Relaxed structures from a DFT study of CH3NCH2CHN(CH3)CH3 adsorbed on Ni/Si-terminated NiSi(111)

They can include metastable forms and reference structures, such as a clean host or a free molecule. Learned potentials proposed many of the starting structures, and made any amorphous part.

A slab (C5H12N2Ni42Si48), relaxed in rev-vdW-DF2 with the first 51 atoms held:
109
Lattice="12.2077 0 0 -3.6401 9.4845 0 0 0 25" pbc="T T F"
Si 10.925 0.632 6
Si 5.643 3.794 6
Si 0.36 6.955 6
Ni 10.224 2.833 6.214
Ni 4.942 5.995 6.214
Ni -0.341 9.156 6.214
Si 5.426 0.475 6.349
Si 0.144 3.637 6.349
Si 7.069 6.798 6.349
Si 1.746 1.488 6.425
Si 8.671 4.65 6.425
Si 3.389 7.811 6.425
Ni 3.874 2.291 6.56
Ni -1.409 5.453 6.56
Ni 5.516 8.614 6.56
Si 8.455 1.331 6.774
Si 3.172 4.492 6.774
Si -2.11 7.654 6.774
Ni 6.365 2.25 7.511
Ni 1.083 5.412 7.511
Ni 8.008 8.573 7.511
Ni -0.119 1.743 7.78
Ni 6.806 4.905 7.78
Ni 1.523 8.066 7.78
Si 9.998 2.662 8.517
Si 4.716 5.824 8.517
Si -0.567 8.985 8.517
Ni 2.372 1.702 8.731
Ni 9.297 4.863 8.731
Ni 4.015 8.025 8.731
Si 6.102 0.357 8.942
Si 4.499 2.505 8.866
Si 0.82 3.518 8.942
Si -0.783 5.667 8.866
Si 7.745 6.68 8.942
Si 6.142 8.828 8.866
Ni 8.229 1.16 9.077
Ni 2.947 4.321 9.077
Ni -2.336 7.483 9.077
Si 0.603 0.2 9.291
Si 7.528 3.361 9.291
Si 2.246 6.522 9.291
Ni 10.721 1.119 10.028
Ni 5.438 4.28 10.028
Ni 0.156 7.441 10.028
Ni 4.236 0.612 10.296
Ni -1.046 3.773 10.296
Ni 5.879 6.934 10.296
Si 2.147 1.531 11.033
Si 9.072 4.692 11.033
Si 3.789 7.854 11.033
Ni 6.732 0.568 11.196
Ni 1.433 3.739 11.248
Ni 8.369 6.875 11.223
Si 8.854 1.371 11.4
Si 3.579 4.512 11.416
Si -1.705 7.684 11.407
Si 5.182 2.366 11.499
Si -0.112 5.549 11.453
Si 6.81 8.691 11.489
Ni 0.386 0.004 11.57
Ni 7.32 3.189 11.592
Ni 2.029 6.344 11.582
Si -0.3 2.224 11.753
Si 6.587 5.4 11.785
Si 1.331 8.561 11.788
Ni 4.471 6.312 12.549
Ni -0.786 9.47 12.552
Ni 9.687 3.106 12.73
Ni -2.014 5.791 12.821
Ni 3.286 2.625 12.852
Ni 4.931 8.951 12.868
Si 6.557 0.376 13.546
Si 1.232 3.439 13.636
Si 8.167 6.589 13.625
Ni 5.734 2.589 13.73
Ni 0.448 5.691 13.655
Ni 7.389 8.83 13.718
Si 0.949 0.035 13.939
Ni -0.464 1.84 13.909
Si 2.576 6.408 13.95
Si 9.566 1.137 14.038
Si 4.171 4.419 14.043
Ni 6.346 5.096 13.968
Si -1.044 7.555 13.998
Ni 1.153 8.219 13.977
Si 7.845 3.419 14.106
Si 4.215 0.943 14.258
Si -1.136 4.148 14.255
Si 5.809 7.277 14.267
C 8.48 3.01 15.937
H 6.973 0.905 15.984
N 8.998 1.566 15.975
N -1.492 4.237 15.961
H 4.549 9.111 16.312
H 0.403 5.047 16.41
C 7.918 0.677 16.491
H 11.025 1.957 16.523
H 8.826 5.008 16.542
H 7.563 3.03 16.551
C 9.401 4.053 16.557
H 10.463 0.278 16.771
C 10.185 1.337 16.855
C -0.598 4.963 16.854
H -0.963 5.992 17.051
H 7.798 0.855 17.571
H 9.554 3.817 17.63
H -0.516 4.437 17.824
H 9.923 1.571 17.898

A slab (C5H12N2Ni42Si48), relaxed in rev-vdW-DF2 with the first 51 atoms held:
109
Lattice="12.2077 0 0 -3.6401 9.4845 0 0 0 25" pbc="T T F"
Si 10.925 0.632 6
Si 5.643 3.794 6
Si 0.36 6.955 6
Ni 10.224 2.833 6.214
Ni 4.942 5.995 6.214
Ni -0.341 9.156 6.214
Si 5.426 0.475 6.349
Si 0.144 3.637 6.349
Si 7.069 6.798 6.349
Si 1.746 1.488 6.425
Si 8.671 4.65 6.425
Si 3.389 7.811 6.425
Ni 3.874 2.291 6.56
Ni -1.409 5.453 6.56
Ni 5.516 8.614 6.56
Si 8.455 1.331 6.774
Si 3.172 4.492 6.774
Si -2.11 7.654 6.774
Ni 6.365 2.25 7.511
Ni 1.083 5.412 7.511
Ni 8.008 8.573 7.511
Ni -0.119 1.743 7.78
Ni 6.806 4.905 7.78
Ni 1.523 8.066 7.78
Si 9.998 2.662 8.517
Si 4.716 5.824 8.517
Si -0.567 8.985 8.517
Ni 2.372 1.702 8.731
Ni 9.297 4.863 8.731
Ni 4.015 8.025 8.731
Si 6.102 0.357 8.942
Si 4.499 2.505 8.866
Si 0.82 3.518 8.942
Si -0.783 5.667 8.866
Si 7.745 6.68 8.942
Si 6.142 8.828 8.866
Ni 8.229 1.16 9.077
Ni 2.947 4.321 9.077
Ni -2.336 7.483 9.077
Si 0.603 0.2 9.291
Si 7.528 3.361 9.291
Si 2.246 6.522 9.291
Ni 10.721 1.119 10.028
Ni 5.438 4.28 10.028
Ni 0.156 7.441 10.028
Ni 4.236 0.612 10.296
Ni -1.046 3.773 10.296
Ni 5.879 6.934 10.296
Si 2.147 1.531 11.033
Si 9.072 4.692 11.033
Si 3.789 7.854 11.033
Ni 1.448 3.715 11.22
Ni 8.372 6.888 11.215
Ni 6.712 0.576 11.252
Si 8.859 1.326 11.417
Si 3.581 4.524 11.405
Si -1.711 7.673 11.408
Si 5.166 2.386 11.47
Si -0.113 5.535 11.454
Si 6.84 8.685 11.531
Ni 0.412 0.017 11.588
Ni 7.3 3.173 11.591
Ni 2.029 6.33 11.575
Si 1.354 8.548 11.746
Si -0.34 2.228 11.764
Si 6.622 5.401 11.793
Ni 9.734 3.134 12.526
Ni 4.507 6.317 12.554
Ni -0.863 9.401 12.682
Ni 3.264 2.603 12.845
Ni -1.984 5.798 12.838
Ni 4.951 8.933 12.88
Si 1.233 3.426 13.581
Si 8.224 6.646 13.613
Si 6.535 0.249 13.66
Ni 5.706 2.495 13.711
Ni 0.475 5.668 13.672
Ni 7.484 8.912 13.768
Ni -0.616 1.96 13.944
Si 2.597 6.356 13.945
Ni 1.156 8.152 13.906
Si 7.842 3.213 13.957
Si 4.249 4.41 13.959
Ni 6.442 5.041 13.981
Si 1.056 0.498 14.057
Si 9.455 1.247 14.058
Si 4.156 0.914 14.191
Si -1.112 4.12 14.156
Si -1.012 7.421 14.167
Si 5.912 7.273 14.252
C 1.841 0.523 15.891
N -1.561 7.514 15.854
N 3.307 0.965 16.013
H 2.707 3.007 15.953
H -1.361 5.441 16.241
H 1.25 1.282 16.425
H 9.187 6.075 16.461
H -3.237 8.611 16.529
C -2.125 8.674 16.523
C 3.335 2.351 16.57
H 4.367 2.726 16.557
C -1.942 6.311 16.579
H 0.494 8.565 16.589
C 4.145 0.124 16.926
H 5.173 0.51 16.885
H 2.951 2.328 17.602
H -1.821 8.646 17.59
H -1.737 6.447 17.657
H 3.766 0.203 17.956

A slab (C5H12N2Ni42Si48), relaxed in rev-vdW-DF2 with the first 51 atoms held:
109
Lattice="12.2077 0 0 -3.6401 9.4845 0 0 0 25" pbc="T T F"
Si 10.925 0.632 6
Si 5.643 3.794 6
Si 0.36 6.955 6
Ni 10.224 2.833 6.214
Ni 4.942 5.995 6.214
Ni -0.341 9.156 6.214
Si 5.426 0.475 6.349
Si 0.144 3.637 6.349
Si 7.069 6.798 6.349
Si 1.746 1.488 6.425
Si 8.671 4.65 6.425
Si 3.389 7.811 6.425
Ni 3.874 2.291 6.56
Ni -1.409 5.453 6.56
Ni 5.516 8.614 6.56
Si 8.455 1.331 6.774
Si 3.172 4.492 6.774
Si -2.11 7.654 6.774
Ni 6.365 2.25 7.511
Ni 1.083 5.412 7.511
Ni 8.008 8.573 7.511
Ni -0.119 1.743 7.78
Ni 6.806 4.905 7.78
Ni 1.523 8.066 7.78
Si 9.998 2.662 8.517
Si 4.716 5.824 8.517
Si -0.567 8.985 8.517
Ni 2.372 1.702 8.731
Ni 9.297 4.863 8.731
Ni 4.015 8.025 8.731
Si 6.102 0.357 8.942
Si 4.499 2.505 8.866
Si 0.82 3.518 8.942
Si -0.783 5.667 8.866
Si 7.745 6.68 8.942
Si 6.142 8.828 8.866
Ni 8.229 1.16 9.077
Ni 2.947 4.321 9.077
Ni -2.336 7.483 9.077
Si 0.603 0.2 9.291
Si 7.528 3.361 9.291
Si 2.246 6.522 9.291
Ni 10.721 1.119 10.028
Ni 5.438 4.28 10.028
Ni 0.156 7.441 10.028
Ni 4.236 0.612 10.296
Ni -1.046 3.773 10.296
Ni 5.879 6.934 10.296
Si 2.147 1.531 11.033
Si 9.072 4.692 11.033
Si 3.789 7.854 11.033
Ni 6.706 0.566 11.235
Ni 8.376 6.884 11.204
Ni 1.426 3.716 11.252
Si 8.857 1.347 11.411
Si 3.574 4.508 11.414
Si -0.137 5.54 11.447
Si -1.699 7.695 11.415
Si 5.159 2.387 11.454
Ni 2.029 6.307 11.545
Si 6.813 8.685 11.514
Ni -3.257 9.478 11.542
Ni 7.302 3.18 11.579
Si -0.343 2.215 11.812
Si 6.615 5.398 11.789
Si 1.318 8.525 11.823
Ni 9.749 3.155 12.548
Ni 4.499 6.31 12.529
Ni -0.87 9.427 12.737
Ni 3.266 2.644 12.855
Ni -1.996 5.831 12.866
Ni 4.918 8.941 12.863
Si 6.541 0.324 13.591
Si 1.241 3.427 13.644
Ni 0.493 5.668 13.626
Si 8.19 6.678 13.586
Ni 5.725 2.568 13.665
Si 0.826 0.293 13.829
Ni 7.335 8.898 13.761
Si 7.855 3.263 13.947
Si 2.6 6.41 13.9
Si 9.427 1.268 14.034
Ni -0.617 1.979 14.033
Si 4.216 4.438 14.025
Ni 6.424 5.056 13.979
Ni 1.152 8.243 14.088
Si 4.204 0.992 14.19
Si -1.116 4.173 14.225
Si -1.012 7.442 14.169
Si 5.826 7.243 14.278
N -1.362 7.52 15.901
H 8.9 6.709 16.023
C 0.802 8.709 16.043
N 4.078 0.737 16.102
H 1.98 0.422 16.259
H 6.108 1.281 16.42
H 2.522 2.124 16.421
H 1.774 8.627 16.547
C -2.365 6.732 16.589
C 2.749 1.08 16.679
H -2.041 5.679 16.746
C -0.191 7.792 16.724
C 5.121 1.492 16.849
H 4.924 2.569 16.761
H 0.361 6.851 16.947
H -2.581 7.173 17.578
H -0.528 8.188 17.705
H 2.776 0.969 17.773
H 5.093 1.179 17.905

A slab (C5H12N2Ni42Si48), relaxed in rev-vdW-DF2 with the first 51 atoms held:
109
Lattice="12.2077 0 0 -3.6401 9.4845 0 0 0 25" pbc="T T F"
Si 10.925 0.632 6
Si 5.643 3.794 6
Si 0.36 6.955 6
Ni 10.224 2.833 6.214
Ni 4.942 5.995 6.214
Ni -0.341 9.156 6.214
Si 5.426 0.475 6.349
Si 0.144 3.637 6.349
Si 7.069 6.798 6.349
Si 1.746 1.488 6.425
Si 8.671 4.65 6.425
Si 3.389 7.811 6.425
Ni 3.874 2.291 6.56
Ni -1.409 5.453 6.56
Ni 5.516 8.614 6.56
Si 8.455 1.331 6.774
Si 3.172 4.492 6.774
Si -2.11 7.654 6.774
Ni 6.365 2.25 7.511
Ni 1.083 5.412 7.511
Ni 8.008 8.573 7.511
Ni -0.119 1.743 7.78
Ni 6.806 4.905 7.78
Ni 1.523 8.066 7.78
Si 9.998 2.662 8.517
Si 4.716 5.824 8.517
Si -0.567 8.985 8.517
Ni 2.372 1.702 8.731
Ni 9.297 4.863 8.731
Ni 4.015 8.025 8.731
Si 6.102 0.357 8.942
Si 4.499 2.505 8.866
Si 0.82 3.518 8.942
Si -0.783 5.667 8.866
Si 7.745 6.68 8.942
Si 6.142 8.828 8.866
Ni 8.229 1.16 9.077
Ni 2.947 4.321 9.077
Ni -2.336 7.483 9.077
Si 0.603 0.2 9.291
Si 7.528 3.361 9.291
Si 2.246 6.522 9.291
Ni 10.721 1.119 10.028
Ni 5.438 4.28 10.028
Ni 0.156 7.441 10.028
Ni 4.236 0.612 10.296
Ni -1.046 3.773 10.296
Ni 5.879 6.934 10.296
Si 2.147 1.531 11.033
Si 9.072 4.692 11.033
Si 3.789 7.854 11.033
Ni 6.73 0.582 11.24
Ni 8.371 6.874 11.198
Ni 1.426 3.729 11.258
Si 8.87 1.375 11.406
Si 3.57 4.514 11.398
Si -1.706 7.678 11.413
Si 5.189 2.378 11.454
Si -0.116 5.545 11.459
Si 6.828 8.688 11.47
Ni 0.386 0.007 11.582
Ni 7.33 3.205 11.604
Ni 2.022 6.337 11.572
Si -0.322 2.22 11.763
Si 1.331 8.555 11.792
Si 6.589 5.396 11.87
Ni -0.782 9.466 12.539
Ni 9.747 3.152 12.619
Ni 4.468 6.307 12.565
Ni 3.303 2.601 12.838
Ni -2.011 5.79 12.82
Ni 4.928 8.933 12.785
Si 6.578 0.291 13.627
Si 1.253 3.443 13.646
Si 8.185 6.683 13.556
Ni 5.78 2.52 13.665
Ni 0.444 5.691 13.671
Ni 7.366 8.878 13.721
Si 0.957 0.013 13.95
Ni -0.467 1.839 13.926
Si 4.191 4.383 13.949
Si 2.562 6.394 13.935
Si 9.503 1.204 13.992
Si -1.057 7.561 14.02
Ni 1.147 8.204 13.988
Ni 6.352 5.12 14.14
Si 4.219 0.926 14.23
Si 7.935 3.104 14.153
Si -1.119 4.107 14.222
Si 5.793 7.343 14.218
H 9.269 5.746 15.706
N 10.615 4.128 15.901
C 8.13 3.914 15.956
H 5.769 2.833 16.211
N 6.834 4.67 16.179
C 9.361 4.78 16.247
H 0.303 3.572 16.622
H 7.597 6.615 16.646
H 8.165 3.055 16.658
C 5.862 3.749 16.811
H 4.877 4.232 16.868
C -0.604 4.083 16.973
C 6.935 5.851 17.069
H 5.931 6.287 17.161
H 9.39 5.023 17.323
H -0.317 5.096 17.317
H -0.999 3.518 17.835
H 6.208 3.486 17.829
H 7.29 5.562 18.075

A slab (C5H12N2Ni42Si48), relaxed in rev-vdW-DF2 with the first 51 atoms held:
109
Lattice="12.2077 0 0 -3.6401 9.4845 0 0 0 25" pbc="T T F"
Si 10.925 0.632 6
Si 5.643 3.794 6
Si 0.36 6.955 6
Ni 10.224 2.833 6.214
Ni 4.942 5.995 6.214
Ni -0.341 9.156 6.214
Si 5.426 0.475 6.349
Si 0.144 3.637 6.349
Si 7.069 6.798 6.349
Si 1.746 1.488 6.425
Si 8.671 4.65 6.425
Si 3.389 7.811 6.425
Ni 3.874 2.291 6.56
Ni -1.409 5.453 6.56
Ni 5.516 8.614 6.56
Si 8.455 1.331 6.774
Si 3.172 4.492 6.774
Si -2.11 7.654 6.774
Ni 6.365 2.25 7.511
Ni 1.083 5.412 7.511
Ni 8.008 8.573 7.511
Ni -0.119 1.743 7.78
Ni 6.806 4.905 7.78
Ni 1.523 8.066 7.78
Si 9.998 2.662 8.517
Si 4.716 5.824 8.517
Si -0.567 8.985 8.517
Ni 2.372 1.702 8.731
Ni 9.297 4.863 8.731
Ni 4.015 8.025 8.731
Si 6.102 0.357 8.942
Si 4.499 2.505 8.866
Si 0.82 3.518 8.942
Si -0.783 5.667 8.866
Si 7.745 6.68 8.942
Si 6.142 8.828 8.866
Ni 8.229 1.16 9.077
Ni 2.947 4.321 9.077
Ni -2.336 7.483 9.077
Si 0.603 0.2 9.291
Si 7.528 3.361 9.291
Si 2.246 6.522 9.291
Ni 10.721 1.119 10.028
Ni 5.438 4.28 10.028
Ni 0.156 7.441 10.028
Ni 4.236 0.612 10.296
Ni -1.046 3.773 10.296
Ni 5.879 6.934 10.296
Si 2.147 1.531 11.033
Si 9.072 4.692 11.033
Si 3.789 7.854 11.033
Ni 6.74 0.569 11.214
Ni 1.445 3.733 11.188
Ni 8.363 6.871 11.225
Si 8.867 1.384 11.42
Si 3.582 4.531 11.399
Si -1.706 7.65 11.419
Si 5.181 2.369 11.462
Si -0.119 5.542 11.486
Si 6.8 8.689 11.485
Ni 7.312 3.176 11.554
Ni 2.015 6.345 11.593
Ni -3.247 9.463 11.553
Si -0.311 2.208 11.783
Si 6.587 5.394 11.785
Si 1.343 8.566 11.794
Ni -0.779 9.453 12.517
Ni 4.461 6.323 12.559
Ni 3.298 2.622 12.815
Ni 9.668 3.135 12.761
Ni -2.019 5.794 12.892
Ni 4.939 8.991 12.887
Si 1.299 3.515 13.505
Si 6.567 0.378 13.6
Si 8.147 6.619 13.622
Ni 5.694 2.59 13.684
Ni 0.416 5.701 13.738
Ni 7.388 8.866 13.708
Si 0.969 0.008 13.932
Ni -0.365 1.879 13.984
Si 7.759 3.405 14.011
Si 4.151 4.423 14.031
Ni 6.317 5.126 13.973
Si 2.56 6.402 13.963
Si -1.055 7.585 14.035
Ni 1.149 8.215 13.984
Si 9.591 1.21 14.087
Si 4.19 0.929 14.232
Si -1.069 4.069 14.245
Si 5.797 7.32 14.267
N -0.788 3.081 15.781
C 9.21 1.835 15.939
N 8.148 2.929 15.989
H 1.07 4.076 16.082
H 6.627 1.462 16.22
H 9.422 4.634 16.247
H 8.816 0.98 16.511
H 7.686 4.899 16.531
C 10.512 2.244 16.592
H 6.121 3.134 16.574
C 0.351 3.458 16.635
C 6.938 2.407 16.677
C 8.517 4.194 16.684
H 11.06 1.315 16.835
H 0.863 2.55 16.997
H 0 4.041 17.508
H 10.327 2.749 17.561
H 7.177 2.248 17.742
H 8.659 4.023 17.761
